Relaxed point defects in La2O3 (P-3m1)

Each is one defect in a periodic cell, named by the atoms that it adds and removes. Nearby atoms may have rearranged, and its site needn't be the most stable one. Unless it was free, the lattice is the bulk crystal's, which may come from another functional.

One interstitial Cl atom (ClLa24O36, charge +2, atomic moments summing to 0.9 μB), loosely relaxed in r2SCAN:
61
Lattice="7.8706 0 -6.1264 -3.9353 6.8161 -6.1264 3.9353 6.8161 6.1264" pbc="T T T"
O 6.029 5.597 -8.208
O 4.01 9.11 -8.247
O 1.985 5.624 -8.132
La 2.059 7.937 -7.581
La 5.934 7.875 -7.609
La 4.006 4.528 -7.547
O 4.006 6.816 -6.156
O 5.991 3.313 -6.128
O 2.076 3.368 -6.084
O -0.02 6.83 -6.143
O 5.999 10.277 -6.126
La -0.03 8.99 -4.65
La 7.902 9.137 -4.689
La 4.119 2.363 -4.579
La 2.08 5.665 -4.619
La 6 5.769 -4.622
La 3.911 9.128 -4.644
La 7.926 2.364 -4.516
La -1.802 5.582 -4.483
La 5.946 12.359 -4.35
O 0.147 4.509 -3.952
O 4.062 4.604 -3.957
O 1.998 7.937 -4.003
O 5.9 8.031 -4.022
O 5.999 1.066 -3.864
O 7.923 4.58 -3.938
O -1.98 7.874 -3.917
O 3.911 11.392 -3.9
O 7.966 11.375 -3.852
O 0.168 2.253 -2.266
O 9.908 5.764 -2.27
O 4.095 2.351 -2.162
O 2.077 5.679 -2.151
O 6.018 5.771 -2.177
O 0.017 8.98 -2.204
O 3.902 9.135 -2.171
O 7.884 9.093 -2.227
O 1.899 12.502 -2.174
La 9.922 8.143 -1.76
La 2.176 1.191 -1.603
La 5.86 8.067 -1.607
La -0.022 11.202 -1.597
La 0.16 4.492 -1.479
La 7.925 4.522 -1.526
La 4.076 4.609 -1.492
La 1.99 7.933 -1.519
La 3.851 11.397 -1.44
O 8.711 6.556 -0.207
O 1.973 3.349 -0.007
O 6.004 3.471 -0.007
O 0.069 6.817 0.034
O 4.025 6.805 0.027
O 1.951 10.292 -0.046
Cl 0.027 13.612 -0.002
O 7.44 7.058 0.181
La 4.13 9.067 1.436
La 2 5.731 1.462
La 5.809 5.606 1.577
O 2.053 8.045 2.025
O 3.878 4.436 2.134
O 6.085 7.937 2.154

One interstitial Cl atom (ClLa48O72, charge -1), relaxed in r2SCAN:
121
Lattice="-11.8059 -6.8161 0 0 -13.6322 0 -7.8706 0 12.2527" pbc="T T T"
La -11.876 -18.128 1.457
La -9.843 -14.776 1.496
La -5.903 -14.779 1.489
La -11.795 -11.359 1.497
La -7.875 -11.442 1.454
La -3.945 -11.355 1.491
La -9.887 -7.979 1.517
La -5.853 -7.981 1.518
La -1.973 -7.944 1.496
La -7.871 -4.485 1.518
La -3.861 -4.506 1.457
La -1.958 -1.128 1.489
O -7.873 -9.27 2.012
O -9.995 -5.584 2.012
O -5.743 -5.59 2.011
O -5.891 -12.507 2.137
O -1.982 -12.499 2.138
O -3.931 -2.255 2.136
O -11.81 -15.884 2.157
O -7.873 -15.877 2.184
O -9.851 -12.508 2.157
O -11.828 -9.1 2.183
O -3.912 -9.101 2.185
O -1.949 -5.685 2.156
Cl -7.87 -6.815 3.055
O -11.828 -18.162 3.921
O -5.889 -14.754 3.948
O -7.868 -11.384 3.92
O -3.93 -11.379 3.949
O -13.792 -7.945 3.948
O -3.914 -4.53 3.921
O -13.757 -14.763 3.969
O -9.851 -14.754 3.968
O -11.81 -11.376 3.968
O -9.999 -8.04 4.091
O -5.745 -8.046 4.091
O -7.868 -4.359 4.093
La -13.767 -19.32 4.61
La -11.796 -15.908 4.616
La -7.866 -15.82 4.647
La -13.783 -12.502 4.615
La -9.837 -12.483 4.614
La -5.898 -12.486 4.609
La -11.88 -9.124 4.646
La -7.869 -9.146 4.589
La -3.865 -9.134 4.648
La -5.852 -5.65 4.589
La -9.89 -5.649 4.589
La -3.946 -2.271 4.609
O -13.747 -17.074 6.128
O -9.947 -17.053 6.138
O -7.852 -13.591 6.126
O -15.701 -13.53 6.14
O -9.771 -10.309 6.139
O -5.955 -10.325 6.135
O -13.817 -10.227 6.127
O -15.742 -6.815 6.146
O -11.868 -6.716 6.134
O -5.788 -3.402 6.134
O -11.807 -13.631 6.152
O -7.869 -6.815 6.241
La -9.86 -14.785 7.636
La -13.778 -14.74 7.636
La -11.779 -11.368 7.635
La -7.855 -11.377 7.639
La -15.732 -11.336 7.638
La -9.807 -7.943 7.592
La -5.923 -7.927 7.593
La -7.88 -4.571 7.592
La -11.83 -4.546 7.641
La -15.757 -18.186 7.653
La -13.776 -7.932 7.651
La -5.886 -1.142 7.65
O -15.751 -15.895 8.234
O -11.793 -9.081 8.232
O -7.873 -2.283 8.233
O -11.833 -15.899 8.311
O -13.756 -12.474 8.31
O -9.827 -12.521 8.31
O -5.892 -12.519 8.34
O -15.727 -9.065 8.339
O -7.859 -9.101 8.283
O -13.8 -5.677 8.34
O -9.855 -5.68 8.283
O -5.896 -5.661 8.283
O -17.719 -14.742 10.024
O -9.81 -7.951 10.024
O -7.884 -4.565 10.024
O -15.752 -18.161 10.082
O -9.855 -14.788 10.056
O -13.782 -14.74 10.056
O -11.776 -11.363 10.055
O -7.86 -11.365 10.132
O -15.738 -11.346 10.132
O -17.716 -7.968 10.081
O -13.755 -7.949 10.081
O -11.816 -4.548 10.134
La -15.757 -15.883 10.727
La -11.831 -15.893 10.731
La -17.725 -12.488 10.714
La -13.75 -12.476 10.73
La -9.832 -12.521 10.731
La -11.779 -9.082 10.726
La -7.854 -9.073 10.714
La -9.832 -5.696 10.714
La -7.879 -2.295 10.727
La -17.69 -19.334 10.771
La -15.732 -9.057 10.769
La -13.803 -5.686 10.772
O -15.744 -6.815 12.122
O -13.84 -16.953 12.223
O -17.655 -16.936 12.226
O -15.759 -13.671 12.235
O -11.803 -13.63 12.211
O -17.825 -10.228 12.225
O -13.663 -10.209 12.224
O -9.863 -10.186 12.234
O -11.744 -6.915 12.227
O -7.87 -6.814 12.216
O -9.794 -3.403 12.233
O -7.91 -0.101 12.221

One interstitial Fe atom (FeLa24O36, charge +2, atomic moments summing to 3.9 μB), loosely relaxed in r2SCAN:
61
Lattice="7.8706 0 -6.1264 -3.9353 6.8161 -6.1264 3.9353 6.8161 6.1264" pbc="T T T"
Fe 3.933 6.817 -9.191
O 2.11 5.717 -8.263
O 5.519 5.9 -8.315
O 3.955 8.944 -8.255
La 3.879 4.384 -7.424
La 1.915 7.969 -7.416
La 6.024 8.082 -7.447
O 5.905 3.412 -6.127
O 0.002 6.818 -6.128
O 1.942 10.188 -6.149
O 5.903 10.224 -6.128
O 3.862 6.823 -5.884
La 7.93 2.435 -4.828
La -1.916 5.67 -4.838
La 5.785 12.368 -4.813
La 4.038 2.171 -4.558
La 1.987 5.676 -4.56
La 5.848 5.718 -4.581
La 3.901 9.03 -4.571
La -0.068 9.081 -4.574
La 7.907 9.179 -4.559
O 3.932 4.46 -3.953
O 7.851 4.563 -3.964
O -2.104 7.92 -3.993
O 3.931 11.333 -3.956
O 7.852 11.504 -4.003
O 6.285 0.918 -3.943
O -0.071 4.608 -3.919
O 1.91 7.949 -3.911
O 5.945 7.983 -3.949
O 4.005 2.213 -2.211
O 0.002 2.361 -2.178
O 9.799 5.652 -2.18
O 0.006 9.12 -2.174
O 3.941 9.075 -2.155
O 7.893 9.074 -2.164
O 2.028 12.503 -2.219
O 1.944 5.66 -2.136
O 5.893 5.667 -2.15
La 1.949 1.143 -1.572
La 7.836 4.454 -1.571
La -0.103 4.65 -1.57
La 0.035 11.422 -1.56
La 4.007 11.37 -1.557
La 3.925 4.51 -1.497
La 5.894 7.935 -1.491
La 9.894 7.917 -1.547
La 1.973 7.961 -1.475
O -0.054 6.811 -0.084
O 1.974 3.419 0.022
O 3.937 6.818 -0.001
O 5.897 10.217 -0.029
O 1.994 10.264 0.016
O 7.924 6.824 0.08
La 1.977 5.7 1.488
La 5.9 5.674 1.472
La 3.949 9.128 1.491
O 3.931 4.56 2.149
O 1.981 7.968 2.147
O 5.927 7.978 2.131
O 4.013 6.816 5.881

One interstitial Fe atom (FeLa24O36, charge +4, atomic moments summing to 3.8 μB), loosely relaxed in r2SCAN:
61
Lattice="7.8706 0 -6.1264 -3.9353 6.8161 -6.1264 3.9353 6.8161 6.1264" pbc="T T T"
Fe 3.548 6.556 -9.151
O 5.137 5.924 -8.447
O 3.804 8.39 -8.441
O 2.293 5.806 -7.93
La 6.014 7.969 -7.522
La 1.852 7.997 -7.056
La 3.974 4.374 -6.988
O 7.69 6.653 -6.254
O 5.755 10.037 -6.183
O 5.999 3.242 -6.125
O 1.923 3.431 -6.114
O 0.001 6.715 -6.137
O 4.095 6.862 -5.744
La 5.658 12.378 -5.351
La 7.953 2.237 -4.833
La -1.852 5.719 -4.807
La 2.001 5.66 -4.477
La 5.949 5.789 -4.507
La 4.014 9.059 -4.501
La -0.027 9.153 -4.497
La 7.88 9.313 -4.515
La 4.095 2.095 -4.419
O 7.603 11.88 -4.13
O 6.178 0.621 -4.003
O 3.996 4.429 -4
O -1.911 7.984 -4.021
O 1.932 7.975 -3.996
O 4.061 11.442 -4.004
O 7.897 4.394 -3.929
O -0.055 4.645 -3.832
O 6.052 8.032 -3.826
O 0.006 2.313 -2.268
O 7.925 9.31 -2.17
O 2.058 12.491 -2.241
O 4.087 2.22 -2.079
O 2.027 5.702 -2.129
O 5.955 5.681 -2.11
O 0.055 9.141 -2.13
O 3.93 9.131 -2.096
O 9.734 5.629 -2.001
La 7.764 4.31 -1.658
La 1.96 1.15 -1.574
La 9.871 8.022 -1.628
La 0.113 11.437 -1.565
La 4.089 11.442 -1.608
La 0.064 4.541 -1.466
La 3.968 4.554 -1.47
La 2.009 7.971 -1.463
La 5.955 8.006 -1.428
O 0.13 0.132 -0.257
O 6.005 3.44 -0.05
O 1.877 3.476 -0.076
O 3.947 6.839 0.026
O 7.819 7.002 0.058
O 1.884 10.369 0.119
La 1.949 5.696 1.527
La 5.922 5.733 1.481
La 3.948 9.151 1.481
O 1.879 7.977 2.089
O 3.91 4.618 2.17
O 5.949 8.011 2.162

One interstitial Fe atom (FeLa24O36, atomic moments summing to 2.1 μB), loosely relaxed in r2SCAN:
61
Lattice="7.8706 0 -6.1264 -3.9353 6.8161 -6.1264 3.9353 6.8161 6.1264" pbc="T T T"
Fe 3.967 6.804 -9.184
O 2.042 5.72 -8.314
O 5.814 5.738 -8.321
O 3.935 9.004 -8.314
La 3.939 4.501 -7.534
La 1.931 7.971 -7.545
La 5.945 7.982 -7.534
O 5.905 3.42 -6.128
O 0.009 6.82 -6.123
O 5.9 10.229 -6.129
O 3.927 6.823 -5.889
La 7.871 2.315 -4.713
La -1.929 5.662 -4.725
La 5.868 12.475 -4.713
La 3.975 2.23 -4.596
La 1.999 5.695 -4.585
La 5.877 5.703 -4.583
La -0.055 9.071 -4.593
La 3.926 9.057 -4.586
La 7.887 9.152 -4.593
O 7.861 4.541 -3.953
O 0.001 4.559 -3.951
O 3.945 11.354 -3.952
O 5.972 1.096 -3.949
O 3.937 4.504 -3.935
O -2.036 7.916 -3.947
O 1.932 7.971 -3.925
O 5.938 7.978 -3.936
O 7.873 11.441 -3.949
O -0.004 2.318 -2.198
O 3.934 2.261 -2.181
O 1.964 5.684 -2.151
O 5.904 5.677 -2.153
O 9.807 5.66 -2.197
O -0.006 9.1 -2.173
O 3.941 9.088 -2.154
O 7.881 9.093 -2.175
O 2.004 12.484 -2.194
La 1.938 1.131 -1.546
La 3.929 4.535 -1.493
La 7.859 4.482 -1.537
La -0.057 4.595 -1.537
La 5.912 7.948 -1.492
La 9.865 7.935 -1.544
La 1.965 7.964 -1.488
La 0.007 11.393 -1.538
La 3.994 11.379 -1.539
O 1.975 3.405 0.012
O 5.912 3.408 -0.017
O -0.01 6.8 -0.027
O 3.937 6.813 -0.005
O 7.874 6.819 0.018
O 1.967 10.222 0.015
O 5.893 10.233 -0.021
La 1.956 5.678 1.488
La 5.913 5.67 1.488
La 3.944 9.104 1.485
O 1.97 7.954 2.148
O 5.902 7.951 2.149
O 3.933 4.547 2.153
O 3.937 6.821 5.886

One interstitial Fe atom (FeLa24O36, charge +3, atomic moments summing to 4.7 μB), loosely relaxed in r2SCAN:
61
Lattice="7.8706 0 -6.1264 -3.9353 6.8161 -6.1264 3.9353 6.8161 6.1264" pbc="T T T"
O 5.324 7.933 -9.985
Fe 3.59 7.477 -9.229
O 2.398 6.2 -8.468
O 5.848 5.779 -8.351
O 3.726 8.838 -7.968
La 3.953 4.505 -7.613
La 5.961 7.936 -7.349
La 1.723 8.021 -6.947
O 1.965 3.605 -6.261
O 5.83 3.553 -6.163
O -0.225 6.794 -6.154
O 5.842 10.189 -6.11
O 4.012 6.656 -5.9
La 7.911 2.544 -5.364
La 5.857 12.368 -4.852
La -1.999 5.651 -4.707
La 4.074 2.205 -4.584
La 2.064 5.581 -4.572
La 5.877 5.638 -4.573
La 7.9 9.079 -4.569
La -0.222 9.095 -4.458
La 3.973 9.066 -4.546
O 6.243 1.173 -4.366
O 1.859 7.967 -4.154
O 7.909 4.415 -4.034
O -0.016 4.543 -3.991
O 7.858 11.334 -4.017
O 3.951 4.414 -3.881
O 5.944 7.954 -3.943
O 4.048 11.341 -3.891
O 2.024 12.44 -2.306
O 4.075 2.141 -2.186
O 9.808 5.614 -2.21
O 1.996 5.699 -2.187
O 5.937 5.662 -2.155
O -0.086 9.011 -2.154
O 3.934 9.047 -2.18
O 7.892 9.042 -2.153
O 0.012 2.326 -2.013
La 2.012 1.031 -1.655
La -0.054 4.703 -1.669
La 7.849 4.437 -1.611
La 9.824 7.85 -1.562
La 0.055 11.37 -1.55
La 3.965 4.498 -1.484
La 5.911 7.919 -1.498
La 1.977 7.952 -1.517
La 3.943 11.318 -1.499
O 0.126 13.458 -0.229
O -0.003 6.828 -0.06
O 2.075 10.256 -0.107
O 2.148 3.401 0.034
O 5.839 3.483 0.011
O 7.935 6.703 -0.003
O 3.913 6.813 0.005
La 5.949 5.629 1.444
La 2.011 5.676 1.486
La 3.947 9.079 1.5
O 5.948 7.987 2.06
O 3.944 4.505 2.173
O 2.015 7.952 2.175

One interstitial Fe atom (FeLa48O72, charge +1, atomic moments summing to 3 μB), relaxed in r2SCAN:
121
Lattice="-11.8059 -6.8161 0 0 -13.6322 0 -7.8706 0 12.2527" pbc="T T T"
O -9.85 -17.038 0.02
O -11.805 -13.611 0.001
O -7.871 -13.632 0.014
O -3.93 -13.642 0.02
O -9.83 -10.215 0.017
O -5.885 -10.235 0.001
O -1.967 -10.229 0.018
O -7.877 -6.814 0.016
O -3.935 -6.817 0.033
O -5.922 -3.418 0.001
O -1.965 -3.405 0.017
La -11.807 -18.082 1.406
La -9.759 -7.996 1.403
La -2.046 -1.185 1.405
La -5.917 -14.778 1.513
La -9.839 -14.75 1.514
La -7.854 -11.368 1.514
La -3.897 -11.387 1.522
La -11.802 -11.317 1.521
La -5.885 -7.958 1.514
La -1.973 -7.933 1.514
La -7.911 -4.563 1.521
La -3.95 -4.558 1.514
O -11.809 -15.89 2.186
O -7.878 -15.911 2.168
O -1.857 -12.562 2.178
O -9.839 -12.485 2.168
O -5.892 -12.5 2.168
O -7.86 -9.091 2.187
O -3.929 -9.102 2.169
O -11.804 -8.968 2.177
O -9.946 -5.739 2.178
O -5.918 -5.68 2.168
O -1.96 -5.667 2.169
O -3.944 -2.281 2.186
Fe -11.806 -6.816 3.065
O -11.803 -11.374 3.942
O -3.946 -11.357 3.941
O -7.861 -4.535 3.942
O -11.807 -18.297 3.952
O -13.773 -14.78 3.959
O -9.845 -14.78 3.959
O -5.887 -14.769 3.959
O -7.876 -11.346 3.96
O -13.665 -7.893 3.951
O -9.949 -7.886 3.952
O -5.914 -7.949 3.959
O -3.927 -4.537 3.96
La -11.81 -15.947 4.607
La -7.855 -15.89 4.614
La -13.773 -12.515 4.614
La -9.832 -12.515 4.614
La -5.921 -12.491 4.614
La -7.909 -9.061 4.606
La -3.952 -9.08 4.614
La -5.888 -5.671 4.614
La -3.894 -2.253 4.607
La -13.852 -19.269 4.726
La -11.804 -9.183 4.723
La -9.759 -5.63 4.724
O -13.781 -17.049 6.11
O -9.842 -17.043 6.111
O -11.807 -13.653 6.128
O -7.87 -13.631 6.095
O -13.761 -10.227 6.108
O -9.839 -10.219 6.11
O -5.921 -10.213 6.127
O -7.874 -6.806 6.108
O -3.936 -6.817 6.113
O -5.884 -3.398 6.126
O -3.93 -0.002 6.111
O -11.81 -6.812 6.227
La -13.777 -14.773 7.63
La -9.851 -14.778 7.622
La -15.736 -11.36 7.629
La -7.873 -11.345 7.622
La -5.905 -7.948 7.63
La -5.888 -1.142 7.62
La -15.766 -18.163 7.661
La -11.806 -11.388 7.661
La -13.751 -7.942 7.654
La -9.857 -7.938 7.654
La -11.809 -4.568 7.655
La -7.846 -4.53 7.661
O -15.747 -15.9 8.296
O -11.817 -15.919 8.291
O -13.774 -12.503 8.296
O -9.827 -12.505 8.286
O -5.917 -12.501 8.286
O -15.723 -9.09 8.289
O -11.803 -9.114 8.304
O -7.879 -9.071 8.29
O -13.798 -5.669 8.306
O -9.817 -5.665 8.304
O -5.896 -5.678 8.295
O -7.868 -2.257 8.285
O -15.759 -18.174 10.091
O -17.708 -14.762 10.085
O -13.779 -14.771 10.086
O -9.859 -14.783 10.076
O -15.735 -11.364 10.084
O -11.798 -11.377 10.091
O -7.874 -11.335 10.077
O -17.685 -7.963 10.074
O -13.759 -7.948 10.095
O -9.849 -7.942 10.094
O -11.809 -4.559 10.095
O -7.859 -4.53 10.09
La -17.731 -19.322 10.727
La -11.83 -15.919 10.72
La -9.82 -12.511 10.726
La -15.717 -9.102 10.719
La -7.871 -9.06 10.72
La -7.867 -2.249 10.726
La -15.746 -15.905 10.752
La -17.705 -12.493 10.751
La -13.771 -12.5 10.752
La -11.804 -9.103 10.759
La -13.788 -5.675 10.759
La -9.825 -5.67 10.759
O -7.866 -13.636 12.154

One interstitial Li atom (La24LiO36, charge -1), relaxed in r2SCAN:
61
Lattice="7.8706 0 -6.1264 -3.9353 6.8161 -6.1264 3.9353 6.8161 6.1264" pbc="T T T"
Li 3.954 6.804 -9.259
O 2.102 5.739 -8.342
O 5.782 5.77 -8.336
O 3.925 8.936 -8.346
La 3.955 4.465 -7.562
La 1.894 7.977 -7.569
La 5.968 8.012 -7.565
O 2.067 3.452 -6.195
O 7.793 6.887 -6.198
O 1.974 10.126 -6.201
O 5.9 3.503 -6.086
O 0.088 6.76 -6.086
O 5.809 10.179 -6.089
O 3.929 6.818 -5.999
La 7.889 2.38 -4.753
La -1.882 5.608 -4.758
La 5.799 12.459 -4.756
La 4.03 2.262 -4.606
La 2.003 5.68 -4.576
La 5.886 5.714 -4.574
La -0.063 9.015 -4.615
La 3.914 9.062 -4.576
La 7.837 9.178 -4.613
O 6.022 1.073 -4.004
O 7.853 4.558 -3.957
O -2.076 7.877 -4.001
O 7.865 11.497 -3.998
O 3.949 4.537 -3.902
O 0.017 4.558 -3.943
O 1.946 7.949 -3.908
O 5.909 7.974 -3.907
O 3.943 11.342 -3.942
O 3.93 2.254 -2.166
O -0.017 9.103 -2.186
O 7.888 9.1 -2.178
O -0.04 2.433 -2.12
O 9.717 5.574 -2.118
O 1.97 5.707 -2.123
O 5.878 5.676 -2.124
O 3.957 9.079 -2.123
O 2.123 12.445 -2.126
La 1.847 1.108 -1.603
La 9.918 7.867 -1.599
La 0.037 11.477 -1.602
La 7.802 4.447 -1.525
La 3.911 4.523 -1.464
La -0.046 4.652 -1.518
La 5.94 7.945 -1.463
La 1.959 7.991 -1.465
La 4.055 11.355 -1.519
O 1.944 3.412 0.029
O 3.929 6.822 0.026
O 7.876 6.801 0.028
O 1.972 10.24 0.03
La 2.057 5.714 1.571
La 5.838 5.744 1.567
La 3.914 8.998 1.569
O 3.974 4.404 2.094
O 1.83 8.001 2.109
O 6.009 8.052 2.098
O 3.945 6.815 6.024

One interstitial Li atom (La48LiO72, charge +1), relaxed in r2SCAN:
121
Lattice="-11.8059 -6.8161 0 0 -13.6322 0 -7.8706 0 12.2527" pbc="T T T"
O -9.86 -17.04 0.021
O -5.917 -17.045 0.001
O -3.924 -13.651 0.02
O -11.804 -13.617 0.001
O -7.872 -13.631 0.011
O -9.826 -10.205 0.021
O -5.891 -10.233 0.002
O -1.956 -10.231 0.018
O -7.883 -6.824 0.019
O -3.935 -6.816 0.03
O -1.968 -3.392 0.019
La -11.809 -18.096 1.427
La -9.765 -7.991 1.423
La -2.035 -1.178 1.427
La -9.842 -14.752 1.513
La -5.915 -14.778 1.512
La -7.856 -11.366 1.513
La -3.902 -11.384 1.516
La -11.802 -11.317 1.515
La -5.886 -7.958 1.513
La -1.971 -7.936 1.513
La -7.91 -4.561 1.514
La -3.948 -4.555 1.513
O -11.809 -15.9 2.188
O -7.879 -15.911 2.165
O -1.869 -12.556 2.17
O -9.841 -12.485 2.166
O -5.893 -12.5 2.166
O -7.865 -9.087 2.188
O -3.929 -9.102 2.166
O -11.802 -8.968 2.171
O -9.943 -5.738 2.17
O -5.918 -5.678 2.165
O -1.959 -5.668 2.165
O -3.937 -2.277 2.188
Li -11.793 -6.825 3.063
O -11.803 -11.364 3.937
O -3.94 -11.361 3.938
O -7.869 -4.539 3.936
O -11.807 -18.292 3.955
O -13.771 -14.779 3.959
O -9.847 -14.78 3.959
O -5.888 -14.77 3.959
O -7.877 -11.346 3.959
O -13.67 -7.896 3.957
O -9.941 -7.889 3.956
O -5.913 -7.948 3.959
O -3.927 -4.537 3.959
La -11.81 -15.946 4.61
La -7.858 -15.893 4.612
La -13.771 -12.512 4.612
La -9.835 -12.512 4.612
La -5.919 -12.491 4.613
La -7.905 -9.062 4.61
La -3.95 -9.083 4.612
La -5.891 -5.669 4.612
La -3.897 -2.254 4.61
La -13.843 -19.275 4.698
La -11.803 -9.17 4.702
La -9.769 -5.636 4.701
O -13.784 -17.058 6.105
O -11.808 -13.646 6.124
O -7.87 -13.631 6.096
O -3.923 -13.624 6.108
O -13.751 -10.225 6.105
O -9.851 -10.216 6.106
O -5.916 -10.215 6.124
O -7.881 -6.796 6.103
O -3.935 -6.816 6.113
O -9.837 -3.422 6.107
O -5.89 -3.402 6.125
O -11.807 -6.814 6.211
La -13.777 -14.771 7.629
La -9.849 -14.774 7.62
La -15.737 -11.362 7.629
La -7.873 -11.347 7.621
La -9.859 -7.934 7.65
La -5.905 -7.947 7.628
La -11.809 -4.568 7.65
La -5.891 -1.14 7.621
La -15.761 -18.165 7.659
La -11.805 -11.382 7.659
La -13.751 -7.941 7.65
La -7.851 -4.53 7.66
O -15.746 -15.9 8.295
O -11.816 -15.918 8.283
O -13.775 -12.502 8.295
O -9.828 -12.504 8.284
O -5.916 -12.5 8.285
O -15.723 -9.089 8.283
O -11.803 -9.109 8.307
O -7.879 -9.071 8.283
O -13.793 -5.67 8.309
O -9.82 -5.665 8.308
O -5.898 -5.678 8.295
O -7.869 -2.257 8.285
O -15.759 -18.174 10.095
O -17.708 -14.762 10.083
O -13.779 -14.77 10.083
O -9.857 -14.78 10.07
O -15.737 -11.363 10.083
O -11.799 -11.376 10.095
O -7.873 -11.338 10.071
O -17.689 -7.96 10.071
O -13.76 -7.947 10.094
O -9.849 -7.942 10.094
O -11.808 -4.557 10.094
O -7.86 -4.528 10.096
La -17.732 -19.321 10.729
La -15.746 -15.903 10.75
La -11.825 -15.916 10.719
La -17.706 -12.493 10.75
La -13.773 -12.5 10.75
La -9.819 -12.51 10.729
La -15.721 -9.099 10.719
La -7.872 -9.065 10.719
La -7.869 -2.245 10.729
La -11.804 -9.1 10.758
La -13.785 -5.674 10.758
La -9.828 -5.672 10.759
O -7.873 -13.632 12.168
